Relaxed structures: amorphous Si50B34Ba16 oxide

A learned potential made each cell by melting and quenching, and DFT then relaxed it at 0 K.

A cell of the glass, with its volume free (B12Ba6O60Si18), relaxed in r2SCAN+rVV10:
96
Lattice="10.9891 0 0 0 10.9891 0 0 0 10.9891" pbc="T T T"
O 0.205 4.928 0.012
O 4.094 7.379 0.276
O 3.002 4.461 0.497
O 7.818 0.869 0.762
O 3.592 10.86 0.786
O 1.27 0.187 1.037
O 6.741 3.253 0.989
B 10.526 4.483 0.977
O 9.286 9.794 1.144
Si 9.975 8.315 1.249
O 6.717 9.516 1.485
B 2.424 10.575 1.469
B 4.194 7.306 1.561
O 0.54 8.383 1.73
Si 7.976 10.524 1.696
O 9.752 4.02 1.844
Si 3.327 4.758 2.065
B 5.585 9.372 2.229
O 4.753 4.08 2.345
O 3.436 6.354 2.368
O 9.124 7.468 2.402
O 4.971 8.149 2.396
Si 6.164 3.363 2.501
O 2.386 9.683 2.503
Ba 10.543 1.626 2.625
B 1.062 9.131 2.885
O 2.289 3.968 3.024
O 5.11 10.402 2.979
O 8.265 0.016 3.205
O 3.532 1.569 3.157
O 6.079 1.923 3.234
O 7.066 4.427 3.3
O 0.097 10.145 3.354
Si 4.907 0.86 3.664
Si 9.088 6.98 3.938
Si 2.694 2.698 4.011
O 1.129 8.37 4.142
O 9.743 5.523 4.171
O 7.487 6.82 4.379
O 1.393 2.046 4.591
Si 6.92 5.309 4.647
B 8.307 10.496 4.555
O 9.473 2.764 4.665
Ba 3.639 8.492 4.703
Si 10.79 9.345 4.795
O 9.689 8.084 4.959
O 3.791 3.276 5.1
O 5.367 5.469 5.09
O 7.253 9.98 5.128
O 4.71 0.507 5.21
Si 9.408 4.256 5.167
O 9.574 10.571 5.184
O 7.886 4.637 5.755
Si 4.231 4.593 5.885
O 2.921 5.574 5.98
O 0.543 9.614 6.321
Ba 10.889 1.487 6.428
O 10.501 4.381 6.374
B 5.25 10.907 6.362
O 5.044 9.631 6.692
O 1.894 7.705 6.821
Ba 7.332 8.261 7.031
O 5.842 0.887 7.212
B 0.982 8.661 7.193
Si 2.307 6.214 7.337
O 4.772 4.334 7.371
Si 10.559 4.806 7.942
O 1.087 5.468 8.074
O 9.401 5.72 8.451
O 3.482 6.299 8.457
O 0.587 8.632 8.499
O 10.65 3.268 8.607
Si 4.893 5.413 8.628
O 6.196 6.3 8.628
O 9.436 9.667 8.6
Si 6.063 0.659 8.78
O 9.26 1.047 8.792
B 8.672 10.788 8.822
O 7.323 10.565 8.906
B 10.727 9.549 9.125
O 4.701 0.173 9.483
O 6.561 1.952 9.63
Si 9.979 2.262 9.669
O 2.076 0.731 9.783
O 4.754 4.421 9.914
O 0.184 10.303 10.106
Si 3.55 0.811 10.433
O 8.752 3.007 10.429
Ba 8.046 5.871 10.506
B 0.916 0.462 10.637
Ba 1.635 7.028 10.614
O 0.009 1.638 10.716
B 3.881 3.725 10.694
O 3.905 2.365 10.775
O 9.89 7.592 10.836
Si 7.425 2.217 10.961

A cell of the glass, with its volume free (B12Ba6O60Si18), relaxed in r2SCAN+rVV10:
96
Lattice="11.048 0 0 0 11.048 0 0 0 11.048" pbc="T T T"
O 7.149 3.151 0.073
O 9.119 10.354 0.211
Si 5.062 8.314 0.3
B 4.143 1.362 0.548
Si 2.125 9.226 0.536
Si 6.775 1.66 0.59
O 2.978 2.1 0.663
O 3.658 8.829 0.93
O 1.143 7.97 0.954
O 5.267 1.743 1.221
O 6.27 8.173 1.338
O 1.536 10.487 1.383
O 7.837 1.088 1.672
Ba 7.637 5.791 1.814
Si 8.739 10.757 1.751
B 0.348 7.883 2.062
O 10.618 6.768 2.266
O 10.175 0.117 2.424
O 8.041 9.478 2.412
B 6.696 8.887 2.602
Si 0.592 10.462 2.753
O 5.782 9.919 2.933
O 0.303 8.869 3.016
O 6.271 4.411 3.381
Ba 0.687 2.688 3.544
O 9.674 4.657 3.481
O 6.782 7.724 3.564
Si 10.269 6.112 3.724
B 4.811 10.245 3.825
O 1.252 0.235 3.925
O 4.655 0.633 3.986
B 5.342 3.845 4.12
O 4.16 4.466 4.547
O 0.676 6.077 4.512
O 9.187 7.029 4.52
O 4.016 9.453 4.537
B 5.495 1.281 4.831
O 5.66 2.642 4.795
Si 7.647 7.449 4.91
O 10.02 2.143 5.226
Ba 8.048 3.861 5.458
O 2.421 2.701 5.648
B 0.989 5.452 5.672
Ba 4.298 7.277 5.708
O 7.595 8.877 5.67
O 6.133 0.565 5.808
Si 3.289 3.994 5.879
O 7.006 6.347 5.885
O 9.564 10.591 5.973
Ba 2.672 0.049 6.089
O 2.293 5.332 6.05
Si 9.69 1.123 6.386
O 11.003 4.879 6.401
Si 8.496 9.652 6.729
O 8.248 1.59 7.029
O 4.324 4.09 7.133
Si 6.677 0.818 7.351
O 2.872 8.903 7.446
O 10.935 1.051 7.503
O 9.225 8.476 7.611
O 6.104 2.339 7.785
O 7.541 10.442 7.755
Si 10.888 4.686 7.998
O 5.296 0.128 8.217
O 4.719 6.679 8.188
Si 5.077 3.4 8.392
O 0.612 7.963 8.408
O 10.281 3.287 8.496
O 9.834 5.797 8.551
Ba 7.126 6.964 8.611
O 1.261 4.913 8.734
Si 2.154 8.412 8.757
Si 10.953 1.856 8.902
Si 10.249 8.552 8.867
O 6.089 4.356 9.25
O 10.35 10.081 9.306
O 3.89 2.946 9.416
B 4.157 6.843 9.367
O 1.412 2.055 9.463
O 2.81 7.123 9.536
B 10.128 6.287 9.822
Si 5.417 10.868 9.779
O 2.021 9.506 9.991
O 10.036 1.207 10.085
B 1.11 5.015 10.112
O 9.661 7.567 10.063
O 5.534 9.283 10.099
B 7.087 4.227 10.232
B 9.809 10.908 10.248
Si 2.55 2.837 10.322
O 6.708 0.644 10.366
O 7.913 5.261 10.403
O 0.014 5.674 10.621
O 4.935 6.873 10.572
O 4.145 0.358 10.663
O 1.924 4.249 10.886

A cell of the glass, with its volume free (B14Ba6O65Si19), relaxed in r2SCAN+rVV10:
104
Lattice="11.402 0 0 0 11.402 0 0 0 11.402" pbc="T T T"
O 7.063 2.024 0.027
O 5.434 11.265 0.001
O 5.594 5.868 0.089
O 8.611 5.891 0.079
B 10.392 2.318 0.234
O 1.952 2.486 0.16
O 10.004 3.643 0.211
Si 6.504 0.684 0.798
O 2.751 5.49 0.757
O 8.126 8.557 0.806
O 2.608 9.926 0.852
Si 8.848 10.058 0.905
Si 0.457 6.882 1.083
Si 8.791 7.093 1.169
O 10.178 1.564 1.332
O 4.83 3.596 1.342
O 7.73 11.125 1.305
O 10.355 7.319 1.446
Si 5.587 5.074 1.454
B 2.575 8.718 1.479
B 1.952 4.981 1.649
O 1.424 8.04 1.631
Si 2.087 2.326 1.792
O 3.775 8.229 1.946
O 0.715 5.545 1.974
O 10.042 10.027 1.969
O 6.99 4.521 2.153
O 6.023 1.321 2.251
O 3.452 1.597 2.311
Si 4.863 2.414 2.445
O 2.187 3.82 2.424
O 0.936 1.487 2.526
O 8.046 6.596 2.515
O 4.887 5.891 2.696
B 7.954 5.242 2.778
Si 10.643 1.653 2.908
Si 4.232 7.256 3.183
O 8.879 2.182 3.414
B 9.438 3.408 3.542
O 8.941 4.67 3.542
O 10.839 3.21 3.568
Si 10.045 10.181 3.601
O 10.646 0.305 3.847
O 5.014 2.959 3.977
O 5.318 8.11 3.997
O 2.951 6.855 4.118
O 11.291 9.21 4.087
O 8.646 9.928 4.255
O 4.861 10.485 4.456
Ba 2.185 11.378 4.542
Ba 7.209 0.498 4.726
B 5.445 9.316 4.66
Ba 1.297 4.585 4.926
B 2.197 7.76 4.879
O 6.502 5.001 5.016
O 0.874 7.312 5.082
B 0.036 8.416 5.185
Si 5.357 3.869 5.259
O 2.616 8.91 5.367
O 7.469 7.081 5.579
B 6.447 6.199 5.695
O 4.045 4.654 5.811
O 6.339 9.233 5.774
O 1.662 2.417 6.089
B 7.333 8.329 6.122
O 10.842 8.778 6.337
O 5.953 2.849 6.394
O 5.403 6.484 6.561
B 4.219 5.728 6.758
O 2.507 0.202 7.195
O 8.061 8.656 7.236
O 8.007 11.122 7.184
Si 2.283 1.775 7.413
Ba 4.05 9.662 7.474
O 3.381 5.961 7.728
B 10.942 8.58 7.67
B 7.763 9.894 7.744
O 5.789 0.631 7.752
Si 5.319 2.179 7.756
O 3.759 2.469 7.756
O 11.39 7.377 8.222
B 7.112 0.213 8.282
O 10.581 9.665 8.442
O 1.548 2.276 8.841
O 6.955 10.166 8.841
O 7.761 1.196 9.058
O 5.829 2.919 9.131
O 10.176 5.347 9.487
Si 10.896 6.782 9.669
O 8.127 3.789 9.82
O 3.158 9.256 9.812
Si 7.222 2.455 9.892
Ba 3.669 4.679 10.003
Si 10.484 9.461 10.053
O 9.877 7.943 10.19
O 1.918 0.209 10.348
Si 1.246 1.656 10.299
O 11.056 1.774 10.556
Si 9.216 4.657 10.619
O 0.568 9.466 10.656
Si 2.095 10.048 10.688
O 9.463 10.415 10.839
O 0.59 6.606 10.863
Ba 5.485 8.81 11.113

A cell of the glass, with its volume free (B12Ba6O62Si19), relaxed in r2SCAN+rVV10:
99
Lattice="11.2991 0 0 0 11.2991 0 0 0 11.2991" pbc="T T T"
Si 5.163 11.121 0.104
O 0.439 7.677 0.194
O 11.067 3.223 0.403
O 5.023 9.531 0.478
O 8.517 4.188 0.591
B 7.832 10.862 0.628
O 6.652 0.246 0.66
Si 2.875 1.753 0.712
Si 10.062 4.506 0.668
O 5.016 6.93 0.732
O 10.148 0.786 0.839
O 2.996 5.272 0.936
O 4.038 0.653 0.953
O 1.382 1.161 0.979
Si 1.322 8.716 1.05
Si 11.256 1.876 1.266
Si 5.42 8.306 1.45
O 8.288 10.079 1.633
O 7.008 8.098 1.696
O 3.073 2.831 1.882
O 2.425 7.926 1.943
O 0.427 9.655 2.043
O 10.509 5.145 2.09
Ba 6.59 4.763 2.23
B 8.04 8.872 2.245
Si 3.043 4.419 2.334
O 11.026 2.278 2.831
O 4.741 8.487 2.917
O 1.624 4.678 3.064
O 8.794 8.431 3.244
O 4.272 4.533 3.32
Si 0.201 5.364 3.32
Si 3.18 8.397 3.33
O 6.608 2.438 3.471
Si 0.943 10.192 3.487
O 0.282 6.971 3.554
O 2.543 9.889 3.585
O 0.789 0.441 3.832
O 8.26 6.164 3.912
B 0.165 1.646 3.954
O 8.412 3.834 4.004
B 7.781 2.568 4.108
B 8.441 7.566 4.383
Ba 4.491 1.962 4.499
O 2.947 7.463 4.629
O 0.069 9.413 4.602
B 8.301 5.037 4.673
O 8.407 1.583 4.831
O 10.985 4.775 4.753
Si 11.11 7.801 4.855
O 7.265 8.025 5.079
O 7.397 10.426 5.091
O 0.129 2.193 5.197
O 9.606 7.599 5.315
B 7.077 9.225 5.664
Si 7.617 0.576 5.889
Si 11.273 3.659 5.881
O 8.043 5.051 6.01
O 0.79 7.54 6.135
Si 2.412 7.903 6.15
O 6.2 1.243 6.303
O 2.849 9.379 6.441
O 1.383 3.954 6.647
O 10.1 3.691 6.978
O 6.534 9.222 6.968
O 8.576 0.334 7.168
Ba 10.602 10.074 7.248
Si 8.793 4.592 7.36
O 2.979 6.908 7.361
B 2.051 3.585 7.782
O 8.532 8.252 7.793
B 7.127 8.407 7.935
O 9.349 5.986 8.052
O 2.016 2.283 8.215
B 9.352 7.303 8.345
O 7.835 3.912 8.416
O 2.815 4.489 8.443
Ba 4.157 9.285 8.589
Si 2.59 6.074 8.693
O 1.236 9.301 8.816
Ba 7.039 1.52 8.883
O 6.454 7.899 8.95
O 1.085 6.297 9.218
O 10.185 7.755 9.343
B 2.333 1.698 9.425
O 2.057 0.374 9.521
O 5.074 0.069 9.845
O 3.597 6.495 9.904
Si 1.223 10.357 9.971
Ba 7.361 5.765 10.13
Si 11.24 6.835 10.209
O 10.956 10.846 10.228
O 2.866 2.373 10.494
O 10.386 5.591 10.78
O 8.643 10.985 10.786
O 5.288 4.617 10.996
B 9.97 11.279 11.057
Si 4.195 5.736 11.243
O 1.985 9.761 11.294

A cell of the glass, with its volume free (B12Ba6O60Si18), relaxed in r2SCAN+rVV10:
96
Lattice="11.0687 0 0 0 11.0687 0 0 0 11.0687" pbc="T T T"
O 8.3 0.167 0.15
Ba 1.366 5.502 0.184
Ba 5.649 7.036 0.216
O 10.238 8.859 0.198
O 5.744 10.544 0.209
O 1.676 9.832 0.396
O 4.561 4.353 0.507
B 9.421 0.942 0.567
O 10.615 0.268 0.773
O 9.656 6.46 0.881
Si 0.154 9.875 0.947
B 9.69 3.038 1.041
O 8.755 4.055 1.097
Si 7.027 10.903 1.094
O 3.12 7.103 1.267
O 11.041 3.354 1.407
O 9.129 1.793 1.821
Si 8.655 5.516 1.776
O 7.129 5.912 1.853
O 7.291 9.56 1.985
O 6.851 1.095 2.11
O 0.343 9.473 2.519
B 7.914 1.896 2.566
O 1.945 2.094 2.679
Si 3.345 7.568 2.761
Si 0.648 3.138 2.897
Ba 5.508 3.954 2.91
O 4.935 7.883 3.044
O 1.489 4.562 3.067
O 9.477 5.567 3.211
B 1.497 9.731 3.191
O 2.541 8.887 3.285
B 7.741 9.484 3.263
O 7.729 2.755 3.535
O 8.66 10.38 3.755
O 4.097 0.851 3.882
Si 2.471 1.198 3.899
O 3.02 6.4 3.86
O 0.369 6.742 3.961
O 1.602 10.892 3.959
O 10.759 2.855 4.097
B 10.11 6.418 4.071
O 7.244 8.549 4.122
Si 1.614 5.7 4.213
Si 5.68 8.245 4.46
O 6.637 5.146 4.826
O 5.018 9.642 5.001
B 9.019 10.27 5.08
Si 4.89 0.158 5.164
O 9.415 6.737 5.205
O 2.252 2.025 5.282
O 6.328 0.851 5.397
Ba 8.901 3.96 5.437
O 9.915 9.32 5.503
O 5.534 7.137 5.594
O 1.579 5.185 5.753
B 6.049 5.858 5.773
O 8.506 0.057 6.022
B 7.466 0.957 6.124
Si 9.382 7.95 6.313
O 3.917 0.487 6.444
Ba 1.603 9.656 6.519
Si 3.205 1.97 6.593
O 4.331 3.13 6.556
O 2.582 7.5 6.581
O 7.685 2.003 7
Si 2.168 6.07 7.046
O 8.026 8.155 7.032
O 5.852 5.297 7.05
O 10.665 7.681 7.308
Si 4.682 4.361 7.599
O 3.311 5.189 7.78
O 2.275 1.995 7.883
B 8.6 2.156 8.042
O 1.033 6.069 8.274
B 11.033 6.917 8.385
O 9.491 1.246 8.587
O 8.903 3.338 8.651
O 5.988 0.273 8.766
Ba 8.078 9.977 8.782
O 1.217 9.78 8.871
O 5.077 3.779 9.041
O 0.183 2.989 9.233
Si 1.647 2.333 9.35
B 9.925 2.488 9.4
O 10.409 6.912 9.591
O 3.664 10.449 9.788
Si 5.012 0.277 9.999
Si 2.049 10.486 10.004
O 2.635 3.425 10.066
O 1.656 0.994 10.196
Si 4.282 3.327 10.399
O 7.948 7.857 10.354
O 4.616 1.752 10.627
O 9.613 2.226 10.823
Si 9.437 7.549 10.761

A cell of the glass, with its volume free (B14Ba6O65Si19), relaxed in r2SCAN+rVV10:
104
Lattice="11.4293 0 0 0 11.4293 0 0 0 11.4293" pbc="T T T"
O 9.693 9.35 0.058
O 4.259 8.037 0.347
O 10.908 2.469 0.454
O 7.37 3.062 0.504
O 2.511 4.215 0.518
Si 1.264 5.264 0.567
O 1.829 6.76 0.556
B 6.514 4.099 0.716
O 6.485 10.308 0.656
Ba 8.372 0.75 0.811
O 5.117 3.811 0.781
B 3.432 11.088 0.812
Ba 9.351 4.639 0.903
O 6.917 5.39 0.898
B 10.328 8.724 1.125
O 2.136 10.671 1.105
Si 3.191 7.317 1.246
Si 3.824 4.397 1.482
O 0.154 9.094 1.459
B 5.769 10.717 1.673
O 4.389 10.913 1.747
O 9.664 7.759 1.842
Ba 6.42 7.68 1.936
O 0.493 4.841 1.974
O 3.891 5.973 1.961
Si 1.542 9.529 2.128
Ba 0.975 1.672 2.318
O 2.594 8.343 2.4
O 3.417 3.477 2.78
O 9.899 1.289 2.881
O 6.419 10.958 2.918
B 0.78 4.838 3.33
O 9.498 5.809 3.537
Si 9.424 7.488 3.491
O 1.185 10.338 3.475
O 8.85 3.31 3.552
B 9.512 2.086 3.865
O 1.269 5.969 3.903
O 8.015 8.019 3.879
O 0.586 3.703 4.065
O 7.006 5.118 4.109
B 5.819 10.737 4.119
O 4.852 1.877 4.278
Si 3.836 3.138 4.311
Si 8.581 4.708 4.314
O 10.717 8.037 4.306
O 4.924 9.709 4.266
O 4.576 4.421 4.973
O 2.524 2.759 5.143
Si 1.372 10.627 5.068
O 6.058 0.096 5.226
O 0.682 0.636 5.224
O 9.72 1.839 5.212
Si 5.85 5.392 5.213
O 5.295 6.907 5.152
B 1.414 5.973 5.289
B 3.97 9.633 5.262
O 2.972 10.596 5.326
B 5.286 1.202 5.402
B 1.3 3.53 5.423
Si 11.375 8.132 5.784
O 8.926 4.652 5.895
O 1.214 7.143 5.936
O 1.69 4.836 5.957
O 0.536 9.616 5.995
Si 11.045 1.533 6.089
O 3.974 8.643 6.177
B 4.606 7.399 6.293
O 0.446 2.878 6.371
O 4.927 1.66 6.626
O 6.465 4.929 6.655
O 10.251 7.777 6.884
Si 7.987 4.81 7.219
O 10.564 0.699 7.398
O 4.54 6.737 7.428
Ba 3.802 4.251 7.798
O 8.434 6.157 7.988
Si 5.047 1.078 8.189
O 8.046 3.539 8.205
Si 9.902 6.852 8.161
O 10.962 5.669 8.33
O 8.113 1.172 8.364
B 7.412 2.338 8.439
O 5.36 11.009 8.416
Si 9.516 0.418 8.593
O 6.078 2.29 8.728
O 3.578 1.574 8.815
O 9.188 10.292 8.96
O 2.297 10.691 9.117
O 1.951 4.71 9.158
O 1.946 8.339 9.154
Ba 4.439 8.756 9.202
O 11.095 3.258 9.296
Si 0.407 4.721 9.302
B 1.469 9.53 9.319
O 9.829 7.78 9.479
O 0.174 9.87 9.73
Si 2.659 0.664 9.808
Si 10.118 9.318 9.889
O 10.14 0.959 9.994
O 1.353 1.463 10.32
Si 11.273 2.074 10.387
O 0.094 5.207 10.889
O 3.626 0.375 11.109
